Relaxed structures: Pmc21 AlInN2(100) [wurtzite (11-20)] on P-3m1 CaZn2As2(10-11)

3 cells of AlInN2(100) on 3 of CaZn2As2(10-11), with [011] along [2-1-1-3]; the film is strained by +2.8% and +1.7% in the plane and −1.3% along its normal. The learned potential PET-MAD placed the film on the substrate, for up to three pairs of terminations. DFT then relaxed up to 6 Å on each side of the interface, with the rest of the substrate held and the rest of the film rigid, and the same atoms of each slab alone.

The interface (36 Al, 42 As, 21 Ca, 36 In, 72 N and 42 Zn atoms), relaxed in r2SCAN+rVV10:
249
Lattice="2.0668 7.8292 0 -12.4007 0 0 0 0 53.76" pbc="T T F"
Zn -8.271 2.436 6.924
Zn -4.137 2.436 6.924
Zn -0.004 2.436 6.924
As -10.339 3.704 7.043
As -6.205 3.704 7.043
As -2.072 3.704 7.043
Ca -8.276 5.819 7.365
Ca -4.143 5.819 7.365
Ca -0.009 5.819 7.365
As -8.276 0.099 7.489
As -4.142 0.099 7.489
As -0.009 0.099 7.489
Zn -10.341 1.232 8.393
Zn -6.207 1.232 8.393
Zn -2.074 1.232 8.393
Zn -10.334 4.061 9.544
Zn -6.2 4.061 9.544
Zn -2.067 4.061 9.544
As -8.27 5.314 10.274
As -4.136 5.314 10.274
As -0.003 5.314 10.274
Ca -10.338 7.471 10.513
Ca -6.205 7.471 10.513
Ca -2.071 7.471 10.513
As -10.337 1.788 10.796
As -6.203 1.788 10.796
As -2.07 1.788 10.796
Zn -8.267 3.026 11.46
Zn -4.134 3.026 11.46
Zn 0 3.026 11.46
Zn -8.267 5.731 12.753
Zn -4.134 5.731 12.753
Zn 0 5.731 12.753
As -10.334 6.963 13.461
As -6.2 6.963 13.461
As -2.067 6.963 13.461
Ca -10.334 1.282 13.698
Ca -6.2 1.282 13.698
Ca -2.067 1.282 13.698
As -8.267 3.43 13.935
As -4.134 3.43 13.935
As 0 3.43 13.935
Zn -10.334 4.662 14.644
Zn -6.2 4.662 14.644
Zn -2.067 4.662 14.644
Zn -10.334 7.367 15.937
Zn -6.2 7.367 15.937
Zn -2.067 7.367 15.937
As -10.334 0.77 16.645
As -6.2 0.77 16.645
As -2.067 0.77 16.645
Ca -8.267 2.919 16.882
Ca -4.134 2.919 16.882
Ca 0 2.919 16.882
As -10.334 5.067 17.119
As -6.2 5.067 17.119
As -2.067 5.067 17.119
Zn -8.267 6.299 17.827
Zn -4.134 6.299 17.827
Zn 0 6.299 17.827
Zn -10.334 1.175 19.12
Zn -6.2 1.175 19.12
Zn -2.067 1.175 19.12
As -8.267 2.407 19.828
As -4.134 2.407 19.828
As 0 2.407 19.828
Ca -10.334 4.556 20.066
Ca -6.2 4.556 20.066
Ca -2.067 4.556 20.066
As -8.267 6.704 20.303
As -4.134 6.704 20.303
As 0 6.704 20.303
Zn -8.267 0.107 21.011
Zn -4.134 0.107 21.011
Zn 0 0.107 21.011
Zn -8.267 2.812 22.304
Zn -4.134 2.812 22.304
Zn 0 2.812 22.304
As -10.37 4.02 23.012
As -6.198 4.086 23.011
As -2.077 4.079 22.992
Ca 0.015 6.221 23.247
Ca -4.143 6.274 23.228
Ca -8.249 6.183 23.318
As -8.195 0.514 23.474
As -4.099 0.54 23.506
As -0.007 0.459 23.47
Zn -10.307 1.596 23.971
Zn -2.018 1.756 24.091
Zn -6.159 1.789 24.209
Zn -2.06 4.764 25.324
Zn -10.373 4.224 25.441
Zn -6.185 4.503 25.495
As -4.12 6.026 26.178
As -8.471 5.37 26.288
As -0.018 5.647 26.331
As -10.15 1.739 26.426
As -1.771 2.313 26.534
Ca -3.948 0.283 26.647
As -5.719 2.43 26.691
Ca -10.323 7.643 26.711
Zn -7.964 2.346 27.304
Zn 0.45 3.372 27.309
Ca -6.548 7.053 27.385
Zn -3.096 4.102 27.479
In -8.65 4.658 28.932
In -5.454 3.862 29.007
In -0.343 6.446 28.98
In -3.72 6.876 29.041
N -3.958 0.151 29.078
In -1.221 1.727 29.093
N 1.525 7.535 29.066
In -10.241 1.533 29.183
N 0.593 2.929 29.231
N -3.461 4.761 29.244
N -6.715 5.557 29.171
N -8.319 2.488 29.257
N -5.095 7.681 30.537
Al -3.991 1.306 30.625
N -5.511 2.457 30.619
N -9.962 5.092 30.588
N -0.71 5.132 30.641
Al -10.008 7 30.641
N -8.23 7.753 30.609
Al -7.272 1.77 30.654
N -2.415 2.392 30.69
Al 0.822 4.033 30.699
Al -2.446 4.295 30.721
Al -6.685 6.609 30.689
In -5.298 3.895 32.243
In -8.67 4.432 32.225
N -4.023 0.323 32.296
In -10.109 1.321 32.295
In -1.072 1.806 32.281
N -8.141 2.293 32.302
N -11.573 2.951 32.3
N -3.335 4.9 32.31
N -6.751 5.558 32.3
In -0.49 6.543 32.264
In -3.85 7.037 32.253
N 1.509 7.513 32.285
Al -3.942 1.4 33.893
Al -7.24 1.744 33.894
N -2.334 2.45 33.893
N -5.484 2.516 33.894
Al 0.88 4.01 33.893
Al -2.417 4.354 33.894
N -9.913 5.059 33.893
N -0.662 5.126 33.894
Al -6.698 6.62 33.893
Al -9.996 6.963 33.894
N -8.24 7.736 33.894
N -5.09 7.669 33.893
N -3.999 0.345 35.516
In -10.129 1.308 35.516
In -1.08 1.819 35.516
N -8.147 2.286 35.516
N -11.577 2.955 35.516
In -5.307 3.918 35.516
In -8.658 4.428 35.516
N -3.325 4.896 35.516
N -6.754 5.564 35.516
In -0.484 6.527 35.516
In -3.836 7.038 35.516
N 1.498 7.505 35.516
Al -3.942 1.4 37.139
Al -7.24 1.744 37.139
N -2.334 2.45 37.139
N -5.484 2.516 37.139
Al 0.88 4.01 37.139
Al -2.417 4.354 37.139
N -9.913 5.059 37.139
N -0.662 5.126 37.139
Al -6.698 6.62 37.139
Al -9.996 6.963 37.139
N -8.24 7.736 37.139
N -5.09 7.669 37.139
N -3.999 0.345 38.762
In -10.129 1.308 38.762
In -1.08 1.819 38.762
N -8.147 2.286 38.761
N -11.577 2.955 38.762
In -5.307 3.918 38.762
In -8.658 4.428 38.762
N -3.325 4.896 38.761
N -6.754 5.564 38.762
In -0.484 6.527 38.762
In -3.836 7.038 38.762
N 1.498 7.505 38.761
Al -3.942 1.4 40.385
Al -7.24 1.744 40.385
N -2.334 2.45 40.384
N -5.484 2.516 40.385
Al 0.88 4.01 40.385
Al -2.417 4.354 40.385
N -9.913 5.059 40.384
N -0.662 5.126 40.385
Al -6.698 6.62 40.385
Al -9.996 6.963 40.385
N -8.24 7.736 40.385
N -5.09 7.669 40.384
N -3.999 0.345 42.008
In -10.129 1.308 42.007
In -1.08 1.819 42.008
N -8.147 2.286 42.007
N -11.577 2.955 42.008
In -5.307 3.918 42.007
In -8.658 4.428 42.008
N -3.325 4.896 42.007
N -6.754 5.564 42.008
In -0.484 6.527 42.007
In -3.836 7.038 42.008
N 1.498 7.505 42.007
Al -3.958 1.406 43.596
Al -7.239 1.736 43.593
N -2.332 2.432 43.64
N -5.495 2.541 43.643
Al 0.865 4.016 43.596
Al -2.417 4.345 43.593
N -9.91 5.042 43.64
N -0.672 5.15 43.643
Al -6.713 6.625 43.596
Al -9.995 6.955 43.593
N -5.087 7.652 43.64
N -8.251 7.76 43.643
N -4.032 0.309 45.216
N -8.182 2.283 45.214
N -11.61 2.919 45.216
N -3.36 4.892 45.214
N -6.788 5.529 45.216
N 1.463 7.502 45.214
In -10.167 1.323 45.343
In -1.099 1.77 45.336
In -5.345 3.933 45.343
In -8.677 4.38 45.336
In -0.522 6.543 45.343
In -3.854 6.989 45.336
Al -7.089 1.57 46.559
Al -4.008 1.616 46.561
Al -2.267 4.18 46.559
Al 0.814 4.226 46.561
Al -9.845 6.79 46.559
Al -6.764 6.836 46.561
N -2.437 2.417 46.852
N -5.567 2.455 46.854
N -10.016 5.027 46.852
N -0.744 5.065 46.854
N -5.193 7.637 46.852
N -8.322 7.675 46.854

The strained slab of Pmc21 AlInN2(100) [wurtzite (11-20)] alone (36 Al, 36 In and 72 N atoms), relaxed in r2SCAN+rVV10:
144
Lattice="2.0668 7.8292 0 -12.4007 0 0 0 0 32" pbc="T T F"
N -4.038 0.257 7.145
N -8.215 2.315 7.136
N -11.616 2.867 7.145
N -3.393 4.924 7.136
N -6.793 5.477 7.144
N 1.43 7.534 7.136
In -10.091 1.445 7.16
In -0.966 1.764 7.158
In -5.269 4.055 7.16
In -8.544 4.374 7.158
In -0.446 6.665 7.16
In -3.722 6.984 7.157
Al -3.965 1.378 8.642
Al -7.259 1.749 8.64
N -2.372 2.45 8.619
N -5.498 2.504 8.62
Al 0.858 3.988 8.642
Al -2.437 4.359 8.64
N -9.95 5.06 8.619
N -0.676 5.114 8.62
Al -6.72 6.597 8.642
Al -10.015 6.969 8.64
N -8.254 7.724 8.62
N -5.128 7.669 8.619
N -3.999 0.345 10.306
In -10.12 1.313 10.283
In -1.082 1.821 10.28
N -8.136 2.295 10.303
N -11.578 2.955 10.306
In -5.297 3.923 10.283
In -8.661 4.431 10.28
N -3.314 4.904 10.303
N -6.755 5.565 10.306
In -0.475 6.532 10.283
In -3.838 7.041 10.28
N 1.509 7.514 10.303
Al -3.942 1.406 11.904
Al -7.24 1.749 11.905
N -5.484 2.522 11.905
N -2.334 2.455 11.904
Al 0.88 4.016 11.904
Al -2.417 4.359 11.905
N -9.913 5.065 11.904
N -0.662 5.131 11.905
Al -6.698 6.625 11.904
Al -9.995 6.969 11.905
N -8.24 7.741 11.905
N -5.09 7.675 11.904
N -3.998 0.35 13.527
In -10.129 1.314 13.527
In -1.08 1.824 13.527
N -8.147 2.291 13.527
N -11.577 2.96 13.527
In -5.307 3.923 13.527
In -8.658 4.434 13.527
N -3.325 4.901 13.527
N -6.754 5.57 13.527
In -0.484 6.533 13.527
In -3.836 7.043 13.527
N 1.498 7.511 13.527
Al -3.942 1.406 15.15
N -2.334 2.455 15.15
Al 0.88 4.016 15.15
N -9.913 5.065 15.15
Al -6.698 6.625 15.15
N -5.09 7.675 15.15
Al -7.24 1.749 15.15
N -5.484 2.522 15.15
Al -2.417 4.359 15.15
N -0.662 5.131 15.15
Al -9.995 6.969 15.15
N -8.24 7.741 15.15
N -3.998 0.35 16.773
In -10.129 1.314 16.773
In -1.08 1.824 16.773
N -8.147 2.291 16.772
N -11.577 2.96 16.773
In -5.307 3.923 16.773
In -8.658 4.434 16.773
N -3.325 4.901 16.772
N -6.754 5.57 16.773
In -0.484 6.533 16.773
In -3.836 7.043 16.773
N 1.498 7.511 16.772
Al -3.942 1.406 18.395
Al -7.24 1.749 18.396
N -5.484 2.522 18.396
N -2.334 2.455 18.395
Al 0.88 4.016 18.395
Al -2.417 4.359 18.396
N -9.913 5.065 18.395
N -0.662 5.131 18.396
Al -6.698 6.625 18.395
Al -9.995 6.969 18.396
N -8.24 7.741 18.396
N -5.09 7.675 18.395
N -3.998 0.35 20.018
In -10.129 1.314 20.018
In -1.08 1.824 20.019
N -8.147 2.291 20.018
N -11.577 2.96 20.018
In -5.307 3.923 20.018
In -8.658 4.434 20.019
N -3.325 4.901 20.018
N -6.754 5.57 20.018
In -0.484 6.533 20.018
In -3.836 7.043 20.019
N 1.498 7.511 20.018
Al -3.958 1.411 21.607
Al -7.239 1.741 21.605
Al 0.865 4.021 21.607
Al -2.417 4.351 21.605
Al -6.713 6.631 21.607
Al -9.995 6.961 21.605
N -2.332 2.438 21.651
N -5.495 2.546 21.654
N -9.91 5.047 21.651
N -0.672 5.156 21.654
N -5.087 7.657 21.651
N -8.25 7.765 21.654
N -4.032 0.315 23.227
N -8.182 2.288 23.225
N -11.61 2.925 23.227
N -3.36 4.898 23.225
N -6.787 5.534 23.227
N 1.463 7.507 23.225
In -1.098 1.776 23.347
In -8.677 4.385 23.347
In -3.854 6.995 23.347
In -10.167 1.329 23.354
In -5.345 3.939 23.354
In -0.522 6.548 23.354
Al -7.089 1.576 24.57
Al -4.008 1.622 24.572
Al -2.266 4.186 24.57
Al 0.815 4.232 24.572
Al -9.845 6.795 24.57
Al -6.764 6.841 24.572
N -2.437 2.423 24.863
N -5.567 2.461 24.865
N -10.015 5.033 24.863
N -0.744 5.07 24.865
N -5.193 7.642 24.863
N -8.322 7.68 24.865

The interface (36 Al, 42 As, 21 Ca, 36 In, 72 N and 42 Zn atoms), relaxed in r2SCAN+rVV10:
249
Lattice="2.0668 7.8292 0 -12.4007 0 0 0 0 53.76" pbc="T T F"
Zn -8.271 2.436 7.043
Zn -4.137 2.436 7.043
Zn -0.004 2.436 7.043
As -10.339 3.704 7.162
As -6.205 3.704 7.162
As -2.072 3.704 7.162
Ca -8.276 5.819 7.485
Ca -4.143 5.819 7.485
Ca -0.009 5.819 7.485
As -8.276 0.099 7.608
As -4.142 0.099 7.608
As -0.009 0.099 7.608
Zn -10.341 1.232 8.512
Zn -6.207 1.232 8.512
Zn -2.074 1.232 8.512
Zn -10.334 4.061 9.664
Zn -6.2 4.061 9.664
Zn -2.067 4.061 9.664
As -8.27 5.314 10.393
As -4.136 5.314 10.393
As -0.003 5.314 10.393
Ca -10.338 7.471 10.633
Ca -6.205 7.471 10.633
Ca -2.071 7.471 10.633
As -10.337 1.788 10.916
As -6.203 1.788 10.916
As -2.07 1.788 10.916
Zn -8.267 3.026 11.579
Zn -4.134 3.026 11.579
Zn 0 3.026 11.579
Zn -8.267 5.731 12.872
Zn -4.134 5.731 12.872
Zn 0 5.731 12.872
As -10.334 6.963 13.58
As -6.2 6.963 13.58
As -2.067 6.963 13.58
Ca -10.334 1.282 13.818
Ca -6.2 1.282 13.818
Ca -2.067 1.282 13.818
As -8.267 3.43 14.055
As -4.134 3.43 14.055
As 0 3.43 14.055
Zn -10.334 4.662 14.763
Zn -6.2 4.662 14.763
Zn -2.067 4.662 14.763
Zn -10.334 7.367 16.056
Zn -6.2 7.367 16.056
Zn -2.067 7.367 16.056
As -10.334 0.77 16.764
As -6.2 0.77 16.764
As -2.067 0.77 16.764
Ca -8.267 2.919 17.001
Ca -4.134 2.919 17.001
Ca 0 2.919 17.001
As -10.334 5.067 17.239
As -6.2 5.067 17.239
As -2.067 5.067 17.239
Zn -8.267 6.299 17.947
Zn -4.134 6.299 17.947
Zn 0 6.299 17.947
Zn -10.334 1.175 19.24
Zn -6.2 1.175 19.24
Zn -2.067 1.175 19.24
As -8.267 2.407 19.948
As -4.134 2.407 19.948
As 0 2.407 19.948
Ca -10.334 4.556 20.185
Ca -6.2 4.556 20.185
Ca -2.067 4.556 20.185
As -8.267 6.704 20.422
As -4.134 6.704 20.422
As 0 6.704 20.422
Zn -8.267 0.107 21.131
Zn -4.134 0.107 21.131
Zn 0 0.107 21.131
Zn -8.267 2.812 22.423
Zn -4.134 2.812 22.423
Zn 0 2.812 22.423
As -6.238 4.02 23.127
As -10.334 4.062 23.13
As -2.074 4.053 23.159
Ca -0.005 6.256 23.295
Ca -8.28 6.206 23.383
Ca -4.109 6.173 23.469
As -8.286 0.451 23.584
As -4.047 0.518 23.596
As 0.038 0.561 23.611
Zn -6.171 1.593 24.057
Zn -10.273 1.77 24.299
Zn -2.011 1.79 24.431
Zn -6.337 4.369 25.525
Zn -10.331 4.692 25.51
Zn -2.019 4.467 25.636
As -0.039 6.082 26.145
As -6.07 1.648 26.512
As -4.399 5.322 26.518
Ca -12.31 0.199 26.576
As -8.334 5.609 26.569
Ca -6.289 7.669 26.685
As -10.204 2.294 26.788
As -1.636 2.413 27.036
Zn -4.012 2.789 27.101
Zn -7.908 3.237 27.227
Zn 0.505 3.962 27.313
Ca -2.403 7.107 27.309
N -10.232 7.632 28.907
N -7.079 7.773 28.946
N -2.585 5.39 29.032
N -7.634 2.687 29.126
N -4.443 2.776 29.092
Al -4.262 4.62 29.133
N 0.439 4.935 29.074
Al -8.619 6.742 29.076
Al 0.57 6.779 29.135
Al -9.245 1.772 29.19
Al -6.017 1.817 29.16
Al -1.235 4.175 29.256
In 0.219 1.34 30.45
In -3.096 1.921 30.514
In -5.79 7.221 30.541
N -0.437 7.609 30.547
N -5.952 0.529 30.579
In -7.239 4.127 30.618
In -10.59 4.443 30.605
N -5.275 5.128 30.648
N -8.734 5.661 30.636
N -10.217 2.33 30.678
N -1.211 2.986 30.694
In -2.437 6.716 30.663
N -12.283 0.041 32.201
N -4.304 2.572 32.216
N -7.468 2.658 32.219
Al -4.374 4.486 32.247
N 0.517 5.167 32.212
N -2.622 5.255 32.234
Al -8.676 6.752 32.237
Al 0.457 7.074 32.238
N -7.053 7.78 32.218
Al -5.919 1.555 32.251
Al -9.222 1.848 32.255
Al -1.089 4.113 32.26
N -5.962 0.47 33.85
In 0.308 1.433 33.85
In -3.043 1.944 33.85
N -10.111 2.411 33.849
N -1.14 3.08 33.85
In -7.27 4.043 33.85
In -10.622 4.553 33.85
N -5.288 5.021 33.849
N -8.718 5.689 33.85
In -2.448 6.653 33.85
In -5.799 7.163 33.85
N -0.466 7.63 33.849
N -12.271 0.032 35.473
Al -5.906 1.526 35.472
Al -9.204 1.869 35.473
N -7.448 2.641 35.473
N -4.298 2.575 35.472
Al -1.083 4.135 35.472
Al -4.381 4.479 35.473
N 0.524 5.184 35.472
N -2.626 5.251 35.473
Al -8.662 6.745 35.472
Al 0.442 7.088 35.473
N -7.054 7.794 35.472
N -5.962 0.47 37.095
In 0.308 1.433 37.095
In -3.043 1.944 37.096
N -10.111 2.411 37.095
N -1.14 3.08 37.095
In -7.27 4.043 37.095
In -10.622 4.553 37.096
N -5.288 5.021 37.095
N -8.718 5.689 37.095
In -2.448 6.653 37.095
In -5.799 7.163 37.096
N -0.466 7.63 37.095
N -12.271 0.032 38.719
Al -5.906 1.526 38.718
Al -9.204 1.869 38.719
N -7.448 2.641 38.719
N -4.298 2.575 38.718
Al -1.083 4.135 38.718
Al -4.381 4.479 38.719
N 0.524 5.184 38.718
N -2.626 5.251 38.719
Al -8.662 6.745 38.718
Al 0.442 7.088 38.719
N -7.054 7.794 38.718
N -5.962 0.47 40.341
In 0.308 1.433 40.341
In -3.043 1.944 40.341
N -10.111 2.411 40.341
N -1.14 3.08 40.341
In -7.27 4.043 40.341
In -10.622 4.553 40.341
N -5.288 5.021 40.341
N -8.718 5.689 40.341
In -2.448 6.653 40.341
In -5.799 7.163 40.341
N -0.466 7.63 40.341
N -12.271 0.032 41.964
Al -5.906 1.526 41.964
Al -9.204 1.869 41.964
N -7.448 2.641 41.964
N -4.298 2.575 41.964
Al -1.083 4.135 41.964
Al -4.381 4.479 41.964
N 0.524 5.184 41.964
N -2.626 5.251 41.964
Al -8.662 6.745 41.964
Al 0.442 7.088 41.964
N -7.054 7.794 41.964
N -5.964 0.465 43.568
In 0.315 1.435 43.572
In -3.046 1.938 43.577
N -10.099 2.413 43.573
N -1.141 3.075 43.568
In -7.263 4.045 43.572
In -10.625 4.548 43.577
N -5.277 5.022 43.573
N -8.719 5.684 43.568
In -2.441 6.654 43.572
In -5.802 7.157 43.577
N -0.454 7.632 43.573
N -12.284 0.022 45.245
Al -5.931 1.503 45.224
Al -9.219 1.864 45.226
N -7.462 2.632 45.245
N -4.33 2.565 45.246
Al -1.108 4.113 45.224
Al -4.396 4.473 45.226
N -2.639 5.241 45.245
N 0.492 5.175 45.246
Al -8.687 6.723 45.224
Al 0.426 7.083 45.226
N -7.086 7.784 45.246
N -6.014 0.384 46.723
In 0.341 1.586 46.685
In -2.92 1.867 46.691
N -10.177 2.419 46.734
N -1.192 2.994 46.723
In -7.237 4.196 46.685
In -10.499 4.477 46.691
N -5.354 5.029 46.734
N -8.77 5.603 46.723
In -2.415 6.806 46.685
In -5.676 7.087 46.691
N -0.532 7.639 46.734

The strained slab of Pmc21 AlInN2(100) [wurtzite (11-20)] alone (36 Al, 36 In and 72 N atoms), relaxed in r2SCAN+rVV10:
144
Lattice="2.0668 7.8292 0 -12.4007 0 0 0 0 32" pbc="T T F"
N -4.392 2.549 7.128
N -7.524 2.594 7.121
N -2.701 5.204 7.121
N 0.431 5.159 7.128
N -10.28 7.813 7.121
N -7.148 7.769 7.128
Al -9.045 1.705 7.418
Al -5.966 1.752 7.415
Al -4.223 4.314 7.418
Al -1.143 4.362 7.415
Al 0.6 6.924 7.418
Al -8.722 6.971 7.415
In 0.272 1.453 8.646
In -7.306 4.063 8.646
In -2.484 6.673 8.646
In -3.059 1.9 8.65
In -10.637 4.51 8.65
In -5.815 7.12 8.65
N -5.996 0.445 8.768
N -10.141 2.408 8.771
N -1.174 3.055 8.768
N -5.319 5.017 8.771
N -8.752 5.665 8.768
N -0.496 7.627 8.771
N -12.286 0.051 10.344
N -4.303 2.559 10.347
N -7.463 2.661 10.344
N 0.52 5.168 10.347
N -2.641 5.271 10.344
N -7.059 7.778 10.347
Al -5.926 1.531 10.389
Al -9.207 1.86 10.391
Al -1.103 4.141 10.389
Al -4.384 4.469 10.391
Al -8.681 6.751 10.389
Al 0.438 7.079 10.391
N -5.968 0.469 11.981
In 0.302 1.433 11.981
In -3.049 1.943 11.981
N -10.116 2.41 11.981
N -1.145 3.079 11.981
In -7.276 4.042 11.981
In -10.627 4.553 11.981
N -5.293 5.02 11.981
N -8.723 5.689 11.981
In -2.453 6.652 11.981
In -5.805 7.162 11.981
N -0.471 7.63 11.981
N -12.276 0.031 13.604
Al -5.911 1.525 13.604
Al -9.209 1.869 13.604
N -7.453 2.641 13.604
N -4.303 2.574 13.604
Al -1.089 4.135 13.604
Al -4.386 4.478 13.604
N 0.519 5.184 13.604
N -2.631 5.25 13.604
Al -8.667 6.744 13.604
Al 0.436 7.088 13.604
N -7.059 7.794 13.604
N -5.968 0.469 15.227
In 0.302 1.433 15.227
In -3.049 1.943 15.227
N -10.116 2.41 15.226
N -1.145 3.079 15.227
In -7.276 4.042 15.227
In -10.627 4.553 15.227
N -5.293 5.02 15.226
N -8.723 5.689 15.227
In -2.453 6.652 15.227
In -5.805 7.162 15.227
N -0.471 7.63 15.226
N -12.276 0.031 16.85
Al -5.911 1.525 16.849
Al -9.209 1.869 16.85
N -7.453 2.641 16.85
N -4.303 2.574 16.849
Al -1.089 4.135 16.849
Al -4.386 4.478 16.85
N 0.519 5.184 16.849
N -2.631 5.25 16.85
Al -8.667 6.744 16.849
Al 0.436 7.088 16.85
N -7.059 7.794 16.849
N -5.968 0.469 18.472
In 0.302 1.433 18.472
In -3.049 1.943 18.473
N -10.116 2.41 18.472
N -1.145 3.079 18.472
In -7.276 4.042 18.472
In -10.627 4.553 18.473
N -5.293 5.02 18.472
N -8.723 5.689 18.472
In -2.453 6.652 18.472
In -5.805 7.162 18.473
N -0.471 7.63 18.472
N -12.276 0.031 20.096
Al -5.911 1.525 20.095
Al -9.209 1.869 20.096
N -7.453 2.641 20.096
N -4.303 2.574 20.095
Al -1.089 4.135 20.095
Al -4.386 4.478 20.096
N 0.519 5.184 20.095
N -2.631 5.25 20.096
Al -8.667 6.744 20.095
Al 0.436 7.088 20.096
N -7.059 7.794 20.095
N -5.969 0.464 21.7
In 0.31 1.435 21.703
In -3.052 1.938 21.708
N -10.104 2.412 21.704
N -1.147 3.074 21.7
In -7.269 4.044 21.703
In -10.63 4.547 21.708
N -5.282 5.022 21.704
N -8.725 5.684 21.7
In -2.446 6.654 21.703
In -5.807 7.157 21.708
N -0.459 7.632 21.704
N -12.289 0.021 23.377
Al -5.936 1.503 23.355
Al -9.224 1.863 23.357
N -7.467 2.631 23.377
N -4.335 2.564 23.377
Al -1.114 4.112 23.355
Al -4.401 4.473 23.357
N -2.644 5.241 23.377
N 0.487 5.174 23.377
Al -8.692 6.722 23.355
Al 0.421 7.083 23.357
N -7.091 7.784 23.377
In 0.336 1.586 24.816
In -2.926 1.867 24.822
In -7.243 4.196 24.816
In -10.504 4.477 24.822
In -2.42 6.805 24.816
In -5.681 7.086 24.822
N -6.02 0.384 24.854
N -10.182 2.419 24.866
N -1.197 2.993 24.854
N -5.359 5.028 24.866
N -8.775 5.603 24.854
N -0.537 7.638 24.866
